Relaxed structures: amorphous Sc0.5Y0.5O1.09N0.27 on 4H-SiC

The learned potential PET-MAD made the insulator by melting and quenching. DFT then relaxed each cell, the stacks only partly.

A periodic stack with two interfaces, and hydrogen caps where the channel is cut (C120H24N14O54Sc21Si120Y21), relaxed in r2SCAN:
374
Lattice="9.2284 5.328 0 -9.2284 5.328 0 0 0 46.8414" pbc="T T T"
Si -4.484 2.756 0
Si -6.239 5.323 0.017
Si -3.057 5.404 0.282
Si 3.103 5.264 0.361
C -1.509 4.454 0.543
C 3.136 7.11 0.522
C -3.046 1.802 0.626
C 0.008 1.77 0.623
C 4.631 4.346 0.555
C 1.53 4.429 0.645
C -4.619 4.494 0.644
C 7.639 4.476 0.581
C -6.16 7.073 0.649
C 0.018 7.109 0.593
C 1.499 9.727 0.619
C -3.02 7.149 0.706
Si -3.06 1.773 2.494
Si 0 1.764 2.485
Si -1.531 4.444 2.51
Si 1.532 4.432 2.544
Si 4.624 4.409 2.508
Si -4.613 4.452 2.549
Si 7.681 4.454 2.469
Si -6.157 7.098 2.503
Si 0.001 7.112 2.487
Si 3.087 7.108 2.523
Si 1.517 9.763 2.493
Si -3.065 7.118 2.559
C -1.538 0.888 3.142
C 1.538 0.888 3.142
C -6.152 3.552 3.142
C -3.076 3.552 3.142
C 0 3.552 3.142
C 3.076 3.552 3.142
C 6.152 3.552 3.142
C -4.614 6.216 3.142
C -1.538 6.216 3.142
C 1.538 6.216 3.142
C 4.614 6.216 3.142
C 0 8.88 3.142
Si -1.538 0.888 5.036
Si 1.538 0.888 5.036
Si -6.152 3.552 5.036
Si -3.076 3.552 5.036
Si 0 3.552 5.036
Si 3.076 3.552 5.036
Si 6.152 3.552 5.036
Si -4.614 6.216 5.036
Si -1.538 6.216 5.036
Si 1.538 6.216 5.036
Si 4.614 6.216 5.036
Si 0 8.88 5.036
C -3.076 1.776 5.666
C 0 1.776 5.666
C 3.076 1.776 5.666
C -7.69 4.44 5.666
C -4.614 4.44 5.666
C -1.538 4.44 5.666
C 1.538 4.44 5.666
C 4.614 4.44 5.666
C 7.69 4.44 5.666
C -3.076 7.104 5.666
C 0 7.104 5.666
C 3.076 7.104 5.666
Si -3.076 1.776 7.554
Si 0 1.776 7.554
Si 3.076 1.776 7.554
Si -7.69 4.44 7.554
Si -4.614 4.44 7.554
Si -1.538 4.44 7.554
Si 1.538 4.44 7.554
Si 4.614 4.44 7.554
Si 7.69 4.44 7.554
Si -3.076 7.104 7.554
Si 0 7.104 7.554
Si 3.076 7.104 7.554
C 0 0 8.178
C -4.614 2.664 8.178
C -1.538 2.664 8.178
C 1.538 2.664 8.178
C 4.614 2.664 8.178
C -6.152 5.328 8.178
C -3.076 5.328 8.178
C 0 5.328 8.178
C 3.076 5.328 8.178
C 6.152 5.328 8.178
C -1.538 7.992 8.178
C 1.538 7.992 8.178
Si 0 0 10.071
Si -4.614 2.664 10.071
Si -1.538 2.664 10.071
Si 1.538 2.664 10.071
Si 4.614 2.664 10.071
Si -6.152 5.328 10.071
Si -3.076 5.328 10.071
Si 0 5.328 10.071
Si 3.076 5.328 10.071
Si 6.152 5.328 10.071
Si -1.538 7.992 10.071
Si 1.538 7.992 10.071
C -3.076 1.776 10.702
C 0 1.776 10.702
C 3.076 1.776 10.702
C -7.69 4.44 10.702
C -4.614 4.44 10.702
C -1.538 4.44 10.702
C 1.538 4.44 10.702
C 4.614 4.44 10.702
C 7.69 4.44 10.702
C -3.076 7.104 10.702
C 0 7.104 10.702
C 3.076 7.104 10.702
H -3.076 1.776 11.772
H 0 1.776 11.772
H 3.076 1.776 11.772
H -7.69 4.44 11.772
H -4.614 4.44 11.772
H -1.538 4.44 11.772
H 1.538 4.44 11.772
H 4.614 4.44 11.772
H 7.69 4.44 11.772
H -3.076 7.104 11.772
H 0 7.104 11.772
H 3.076 7.104 11.772
H -3.076 1.776 15.632
H 0 1.776 15.632
H 3.076 1.776 15.632
H -7.69 4.44 15.632
H -4.614 4.44 15.632
H -1.538 4.44 15.632
H 1.538 4.44 15.632
H 4.614 4.44 15.632
H 7.69 4.44 15.632
H -3.076 7.104 15.632
H 0 7.104 15.632
H 3.076 7.104 15.632
C -3.076 1.776 16.702
C 0 1.776 16.702
C 3.076 1.776 16.702
C -7.69 4.44 16.702
C -4.614 4.44 16.702
C -1.538 4.44 16.702
C 1.538 4.44 16.702
C 4.614 4.44 16.702
C 7.69 4.44 16.702
C -3.076 7.104 16.702
C 0 7.104 16.702
C 3.076 7.104 16.702
Si 0 0 17.333
Si -4.614 2.664 17.333
Si -1.538 2.664 17.333
Si 1.538 2.664 17.333
Si 4.614 2.664 17.333
Si -6.152 5.328 17.333
Si -3.076 5.328 17.333
Si 0 5.328 17.333
Si 3.076 5.328 17.333
Si 6.152 5.328 17.333
Si -1.538 7.992 17.333
Si 1.538 7.992 17.333
C 0 0 19.227
C -4.614 2.664 19.227
C -1.538 2.664 19.227
C 1.538 2.664 19.227
C 4.614 2.664 19.227
C -6.152 5.328 19.227
C -3.076 5.328 19.227
C 0 5.328 19.227
C 3.076 5.328 19.227
C 6.152 5.328 19.227
C -1.538 7.992 19.227
C 1.538 7.992 19.227
Si -3.076 1.776 19.85
Si 0 1.776 19.85
Si 3.076 1.776 19.85
Si -7.69 4.44 19.85
Si -4.614 4.44 19.85
Si -1.538 4.44 19.85
Si 1.538 4.44 19.85
Si 4.614 4.44 19.85
Si 7.69 4.44 19.85
Si -3.076 7.104 19.85
Si 0 7.104 19.85
Si 3.076 7.104 19.85
C -3.076 1.776 21.738
C 0 1.776 21.738
C 3.076 1.776 21.738
C -7.69 4.44 21.738
C -4.614 4.44 21.738
C -1.538 4.44 21.738
C 1.538 4.44 21.738
C 4.614 4.44 21.738
C 7.69 4.44 21.738
C -3.076 7.104 21.738
C 0 7.104 21.738
C 3.076 7.104 21.738
Si -1.538 0.888 22.369
Si 1.538 0.888 22.369
Si -6.152 3.552 22.369
Si -3.076 3.552 22.369
Si 0 3.552 22.369
Si 3.076 3.552 22.369
Si 6.152 3.552 22.369
Si -4.614 6.216 22.369
Si -1.538 6.216 22.369
Si 1.538 6.216 22.369
Si 4.614 6.216 22.369
Si 0 8.88 22.369
C -1.538 0.888 24.262
C 1.538 0.888 24.262
C -6.152 3.552 24.262
C -3.076 3.552 24.262
C 0 3.552 24.262
C 3.076 3.552 24.262
C 6.152 3.552 24.262
C -4.614 6.216 24.262
C -1.538 6.216 24.262
C 1.538 6.216 24.262
C 4.614 6.216 24.262
C 0 8.88 24.262
Si -3.078 1.78 24.886
Si -0.005 1.776 24.915
Si 3.074 1.781 24.899
Si -4.614 4.438 24.904
Si -1.539 4.433 24.916
Si 1.538 4.438 24.896
Si 4.609 4.437 24.878
Si 7.692 4.443 24.879
Si -3.077 7.102 24.888
Si -0.001 7.1 24.9
Si 3.075 7.103 24.89
Si 1.537 9.761 24.896
C 4.605 4.43 26.744
C 6.129 7.103 26.746
C -0.014 1.776 26.819
C 3.07 1.791 26.785
C -4.626 4.435 26.807
C -1.547 4.424 26.823
C 1.537 4.44 26.794
C 7.692 4.451 26.759
C -3.075 7.103 26.766
C -0.007 7.094 26.82
C 3.064 7.094 26.774
C 1.533 9.746 26.795
Si 6.127 5.334 27.321
Si 1.525 2.668 27.426
Si -9.224 5.328 27.403
Si -6.167 5.344 27.39
Si -3.092 5.338 27.415
Si -0.002 5.302 27.404
Si 3.095 5.317 27.392
Si -4.596 8 27.417
Si -1.56 8.011 27.37
Si 1.547 7.967 27.424
Si 4.6 7.967 27.408
Si -1.595 2.621 27.514
O 6.11 5.308 28.946
O -6.275 5.418 29.015
O 3.132 5.376 29.04
O 4.588 7.88 29.048
O -4.546 8.009 29.032
O -1.57 8.091 29.025
O 1.497 2.737 29.084
O 0.073 5.296 29.114
O -3.087 5.376 29.06
O 1.575 7.885 29.118
O 0.017 10.562 29.062
N -1.729 2.587 29.212
Sc 7.609 4.513 30.071
Sc 1.701 6.162 30.234
Y 3.205 1.958 30.31
Sc -0.194 3.266 30.271
Sc -3.25 3.62 30.258
Sc 4.819 6.195 30.336
Y -1.518 6.308 30.362
Y 1.607 9.716 30.417
N -1.722 4.408 31.366
O 6.296 5.08 31.511
O -0.277 9.254 31.532
O -6.083 5.32 31.649
O 3.136 6.078 31.582
N -3.915 2.324 31.823
O 0.289 6.456 31.759
N 0.336 2.411 32.103
N 3.817 2.629 32.401
Y -1.914 1.587 32.647
Sc 3.742 7.26 33.066
Y 5.207 4.185 33.184
Sc -5.105 6.064 33.172
Y -0.656 4.654 33.267
Y 0.179 8.019 33.336
Sc 1.881 2.692 33.392
O 2.231 8.506 33.944
O 4.389 5.858 34.291
O -1.685 2.939 34.439
O 1.197 4.197 34.426
O 7.252 5.413 34.397
O -3.781 5.213 34.496
O -6.471 6.521 34.636
N -0.816 6.544 34.662
O -3.885 8.315 35.061
Sc -2.678 6.55 35.548
Sc -1.081 1.421 35.708
Y -6.821 4.617 35.689
Sc -3.23 3.584 35.843
Y 5.42 5.164 36.188
Sc 3.846 2.298 36.336
Y 0.158 4.958 36.316
O 0.382 10.373 36.505
O -2.802 1.707 36.61
O -5.089 3.875 36.805
N -2.018 4.841 36.808
O 0.209 2.59 36.884
O 3.549 4.106 37.169
O -6.473 6.208 37.417
N -3.821 6.838 37.485
O 6.613 4.14 37.692
Y -0.579 8.88 37.899
Sc 0.87 1.176 38.083
N 0.072 6.552 38.126
Sc -4.952 5.204 38.315
Sc -1.885 5.869 38.526
Sc 2.605 4.139 38.949
Sc -3.53 8.213 39.019
O 9.029 5.227 39.303
O 1.436 2.536 39.59
O -1.613 7.971 39.783
O -6.268 4.805 39.886
N 4.073 3.492 40.139
O 2.308 5.745 40.12
O -3.78 6.057 40.079
O -1.079 4.917 40.171
Sc 0.462 6.531 40.257
Y -6.082 6.86 40.869
Y -1 9.75 41.136
Y -0.011 3.135 41.168
Y 4.082 5.33 41.48
Sc -2.437 5.584 41.536
Sc 2.696 8.934 41.482
N 0.743 8.285 41.73
O 6.198 4.97 42.146
O -0.713 1.33 42.255
O 1.746 2.607 42.345
O 0.223 5.158 42.392
O 3.939 7.469 42.382
O -6.102 5.317 42.575
O -2.967 4.101 42.729
O -2.189 7.2 42.697
O 3.252 4.89 43.438
Y -2.495 1.804 43.517
Y -0.147 7.064 43.617
Sc 1.45 4.095 43.779
Y 1.347 0.883 43.859
Y 5.99 3.485 43.94
Y -4.492 5.121 44.101
Y 3.519 6.801 44.377
N 5.746 5.546 45.019
N 1.613 2.645 45.133
O 0.277 5.364 45.146
N -4.309 7.197 45.13
O 1.633 7.78 45.111
O -1.505 2.678 45.159
O -4.4 3.038 45.208
O 9.152 5.293 45.167
O -1.496 8.047 45.192
O -6.343 5.18 45.252
Si 6.086 5.394 46.676
Si -4.603 7.785 46.72
Si 1.529 7.984 46.745
Si -1.496 2.643 46.759
Si 1.553 2.624 46.785
Si 9.184 5.326 46.773
Si 0.055 5.354 46.761
Si -1.512 8.04 46.82

A periodic stack with two interfaces, and hydrogen caps where the channel is cut (C120H24N14O54Sc21Si120Y21), relaxed in r2SCAN:
374
Lattice="9.2284 5.328 0 -9.2284 5.328 0 0 0 46.8832" pbc="T T T"
Si -0.002 5.332 0.011
Si 3.152 5.341 0
Si -0.007 10.626 0.037
Si 1.51 2.668 0.47
C -4.62 4.483 0.548
C -3.043 1.797 0.554
C 3.078 1.784 0.59
C -1.513 4.44 0.622
C 1.57 4.465 0.624
C 4.65 4.454 0.632
C -3.053 7.119 0.608
C 0.03 7.091 0.635
C 3.106 7.112 0.609
C 1.551 9.748 0.582
C -1.529 9.765 0.647
C -0.017 1.759 0.657
Si -3.07 1.782 2.465
Si -4.618 4.446 2.464
Si -1.544 4.44 2.493
Si 4.633 4.448 2.501
Si -6.144 7.098 2.549
Si -3.067 7.109 2.486
Si -0.002 7.104 2.509
Si 3.088 7.108 2.5
Si -1.542 9.762 2.508
Si 1.545 9.754 2.487
Si -0.018 1.767 2.563
Si 1.544 4.454 2.566
C -1.538 0.888 3.142
C 1.538 0.888 3.142
C -6.152 3.552 3.142
C -3.076 3.552 3.142
C 0 3.552 3.142
C 3.076 3.552 3.142
C 6.152 3.552 3.142
C -4.614 6.216 3.142
C -1.538 6.216 3.142
C 1.538 6.216 3.142
C 4.614 6.216 3.142
C 0 8.88 3.142
Si -1.538 0.888 5.036
Si 1.538 0.888 5.036
Si -6.152 3.552 5.036
Si -3.076 3.552 5.036
Si 0 3.552 5.036
Si 3.076 3.552 5.036
Si 6.152 3.552 5.036
Si -4.614 6.216 5.036
Si -1.538 6.216 5.036
Si 1.538 6.216 5.036
Si 4.614 6.216 5.036
Si 0 8.88 5.036
C -3.076 1.776 5.666
C 0 1.776 5.666
C 3.076 1.776 5.666
C -7.69 4.44 5.666
C -4.614 4.44 5.666
C -1.538 4.44 5.666
C 1.538 4.44 5.666
C 4.614 4.44 5.666
C 7.69 4.44 5.666
C -3.076 7.104 5.666
C 0 7.104 5.666
C 3.076 7.104 5.666
Si -3.076 1.776 7.554
Si 0 1.776 7.554
Si 3.076 1.776 7.554
Si -7.69 4.44 7.554
Si -4.614 4.44 7.554
Si -1.538 4.44 7.554
Si 1.538 4.44 7.554
Si 4.614 4.44 7.554
Si 7.69 4.44 7.554
Si -3.076 7.104 7.554
Si 0 7.104 7.554
Si 3.076 7.104 7.554
C 0 0 8.178
C -4.614 2.664 8.178
C -1.538 2.664 8.178
C 1.538 2.664 8.178
C 4.614 2.664 8.178
C -6.152 5.328 8.178
C -3.076 5.328 8.178
C 0 5.328 8.178
C 3.076 5.328 8.178
C 6.152 5.328 8.178
C -1.538 7.992 8.178
C 1.538 7.992 8.178
Si 0 0 10.071
Si -4.614 2.664 10.071
Si -1.538 2.664 10.071
Si 1.538 2.664 10.071
Si 4.614 2.664 10.071
Si -6.152 5.328 10.071
Si -3.076 5.328 10.071
Si 0 5.328 10.071
Si 3.076 5.328 10.071
Si 6.152 5.328 10.071
Si -1.538 7.992 10.071
Si 1.538 7.992 10.071
C -3.076 1.776 10.702
C 0 1.776 10.702
C 3.076 1.776 10.702
C -7.69 4.44 10.702
C -4.614 4.44 10.702
C -1.538 4.44 10.702
C 1.538 4.44 10.702
C 4.614 4.44 10.702
C 7.69 4.44 10.702
C -3.076 7.104 10.702
C 0 7.104 10.702
C 3.076 7.104 10.702
H -3.076 1.776 11.772
H 0 1.776 11.772
H 3.076 1.776 11.772
H -7.69 4.44 11.772
H -4.614 4.44 11.772
H -1.538 4.44 11.772
H 1.538 4.44 11.772
H 4.614 4.44 11.772
H 7.69 4.44 11.772
H -3.076 7.104 11.772
H 0 7.104 11.772
H 3.076 7.104 11.772
H -3.076 1.776 15.632
H 0 1.776 15.632
H 3.076 1.776 15.632
H -7.69 4.44 15.632
H -4.614 4.44 15.632
H -1.538 4.44 15.632
H 1.538 4.44 15.632
H 4.614 4.44 15.632
H 7.69 4.44 15.632
H -3.076 7.104 15.632
H 0 7.104 15.632
H 3.076 7.104 15.632
C -3.076 1.776 16.702
C 0 1.776 16.702
C 3.076 1.776 16.702
C -7.69 4.44 16.702
C -4.614 4.44 16.702
C -1.538 4.44 16.702
C 1.538 4.44 16.702
C 4.614 4.44 16.702
C 7.69 4.44 16.702
C -3.076 7.104 16.702
C 0 7.104 16.702
C 3.076 7.104 16.702
Si 0 0 17.333
Si -4.614 2.664 17.333
Si -1.538 2.664 17.333
Si 1.538 2.664 17.333
Si 4.614 2.664 17.333
Si -6.152 5.328 17.333
Si -3.076 5.328 17.333
Si 0 5.328 17.333
Si 3.076 5.328 17.333
Si 6.152 5.328 17.333
Si -1.538 7.992 17.333
Si 1.538 7.992 17.333
C 0 0 19.227
C -4.614 2.664 19.227
C -1.538 2.664 19.227
C 1.538 2.664 19.227
C 4.614 2.664 19.227
C -6.152 5.328 19.227
C -3.076 5.328 19.227
C 0 5.328 19.227
C 3.076 5.328 19.227
C 6.152 5.328 19.227
C -1.538 7.992 19.227
C 1.538 7.992 19.227
Si -3.076 1.776 19.85
Si 0 1.776 19.85
Si 3.076 1.776 19.85
Si -7.69 4.44 19.85
Si -4.614 4.44 19.85
Si -1.538 4.44 19.85
Si 1.538 4.44 19.85
Si 4.614 4.44 19.85
Si 7.69 4.44 19.85
Si -3.076 7.104 19.85
Si 0 7.104 19.85
Si 3.076 7.104 19.85
C -3.076 1.776 21.738
C 0 1.776 21.738
C 3.076 1.776 21.738
C -7.69 4.44 21.738
C -4.614 4.44 21.738
C -1.538 4.44 21.738
C 1.538 4.44 21.738
C 4.614 4.44 21.738
C 7.69 4.44 21.738
C -3.076 7.104 21.738
C 0 7.104 21.738
C 3.076 7.104 21.738
Si -1.538 0.888 22.369
Si 1.538 0.888 22.369
Si -6.152 3.552 22.369
Si -3.076 3.552 22.369
Si 0 3.552 22.369
Si 3.076 3.552 22.369
Si 6.152 3.552 22.369
Si -4.614 6.216 22.369
Si -1.538 6.216 22.369
Si 1.538 6.216 22.369
Si 4.614 6.216 22.369
Si 0 8.88 22.369
C -1.538 0.888 24.262
C 1.538 0.888 24.262
C -6.152 3.552 24.262
C -3.076 3.552 24.262
C 0 3.552 24.262
C 3.076 3.552 24.262
C 6.152 3.552 24.262
C -4.614 6.216 24.262
C -1.538 6.216 24.262
C 1.538 6.216 24.262
C 4.614 6.216 24.262
C 0 8.88 24.262
Si 0.003 1.771 24.912
Si 3.063 1.771 24.905
Si -7.693 4.443 24.889
Si -4.617 4.435 24.89
Si -1.538 4.431 24.902
Si 1.536 4.442 24.907
Si 4.612 4.438 24.903
Si 7.689 4.443 24.899
Si -3.086 7.102 24.887
Si -0.004 7.104 24.876
Si 3.083 7.096 24.888
Si 6.153 7.098 24.899
C 0.002 1.757 26.805
C 3.025 1.758 26.808
C -4.622 4.422 26.785
C -1.55 4.412 26.802
C 4.597 4.425 26.799
C 7.677 4.435 26.793
C 1.52 4.458 26.805
C -3.119 7.09 26.774
C -0.022 7.109 26.759
C 3.091 7.081 26.778
C 6.152 7.079 26.794
C 1.535 9.755 26.77
Si -1.58 7.982 27.344
Si 1.545 7.971 27.307
Si -1.529 2.618 27.433
Si 4.543 2.652 27.417
Si -6.159 5.298 27.409
Si -3.088 5.309 27.382
Si -0.037 5.345 27.42
Si 6.134 5.298 27.428
Si 4.631 7.97 27.402
Si 1.498 2.699 27.452
Si 3.072 5.31 27.455
Si -0.001 10.627 27.48
O 4.418 2.602 29.043
O -3.107 5.325 29.032
O -0.099 5.461 29.043
O -1.666 7.935 28.994
O 1.619 7.951 28.963
O -1.531 2.503 29.077
O -4.586 2.649 29.075
O 1.453 2.819 29.111
O -6.169 5.18 29.086
O 3.096 5.304 29.103
O 6.114 5.308 29.09
N 0.017 10.576 29.198
Sc 3.054 8.656 30.094
Y -3.302 7.152 30.187
Y 1.586 1.012 30.308
Sc 7.648 6.038 30.32
Y -0.044 8.355 30.336
Y 1.308 4.847 30.462
Sc 4.672 5.947 30.49
Y -2.527 3.787 30.569
O 3.068 6.936 31.226
O 6.152 7.103 31.255
O 1.667 9.474 31.495
O -0.701 4.145 31.746
O -1.427 9.399 31.68
O -0.118 1.222 31.768
O 0.194 6.745 31.943
O 4.94 4.528 32.049
N -3.248 5.701 31.968
O 2.039 3.467 32.167
Sc -1.315 5.777 32.992
Y 2.047 7.517 33.037
Sc 0.147 10.269 33.041
Y 0.255 2.857 33.195
Sc 6.544 3.791 33.222
Sc 3.476 4.189 33.344
Y -4.917 5.709 33.409
O -7.499 6.092 33.862
O -5.683 3.667 33.966
O 4.579 2.687 34.205
O 7.752 4.895 34.281
O -1.989 7.472 34.297
N 2.76 5.851 34.38
O 0.809 8.821 34.428
N -0.617 4.525 34.638
Sc -7.079 4.635 35.339
O -3.862 5.389 35.271
Y 4.301 7.489 35.518
Sc 1.166 5.292 35.647
Sc -3.707 7.247 35.87
Y -0.836 8.409 35.879
Sc -2.143 4.367 36.082
O -2.895 2.411 36.386
O 1.796 3.669 36.643
N -6.012 3.569 36.83
N 0.68 6.924 36.935
O -7.764 5.755 36.955
O -2.122 6.601 37.035
O 6.655 3.916 37.091
O 3.873 6.054 37.341
Y 0.306 2.25 37.528
O -0.892 4.156 37.671
O -4.784 7.278 37.759
Sc 2.382 7.353 38.037
Y 6.07 6.103 38.063
Y -6.134 5.193 38.229
Y 3.124 4.047 38.272
Sc -0.572 6.004 38.264
Sc -3.052 7.987 38.602
O -1.109 1.013 38.861
O 5.171 4.321 39.329
O 1.582 2.407 39.4
O 1.785 5.592 39.402
O 2.479 8.813 39.564
O -1.741 6.867 39.723
O 5.128 7.28 40.069
Y 0.154 1.101 40.607
O -0.68 2.957 41.132
Y 0.924 4.379 41.109
Sc 3.353 7.729 41.052
Sc -2.676 2.903 41.31
Y 5.304 4.963 41.417
Sc -2.07 6.582 41.693
N -2.926 4.715 42.249
N -3.03 8.375 42.218
O 3.435 6.029 42.323
O -0.168 5.889 42.398
O 0.184 0.34 42.613
N 6.272 6.669 42.608
O 2.996 8.86 42.616
O 1.81 3.784 42.941
Y 1.591 6.02 43.83
Y -4.547 4.612 43.874
Y 1.317 9.654 43.919
Sc -1.373 0.977 43.989
Sc -1.415 4.544 44.056
Sc 4.8 6.393 44.098
Sc -2.997 8.54 44.262
Y 2.53 2.472 44.494
N -1.244 2.716 45.049
N -6.369 5.529 45.002
N -2.895 5.337 45.112
N 6.224 5.277 45.067
O -4.626 2.725 45.19
N 4.496 2.725 45.156
O 3.153 5.368 45.232
O 1.548 7.847 45.196
O 0.143 5.266 45.262
O 9.176 5.35 45.303
O -1.382 8.023 45.251
Si -1.495 2.702 46.741
Si -6.189 5.344 46.724
Si 4.654 2.695 46.837
Si 6.192 5.324 46.795
Si -3.027 5.355 46.789
Si 1.552 7.953 46.847
Si -4.587 2.7 46.854
Si -1.486 7.991 46.866
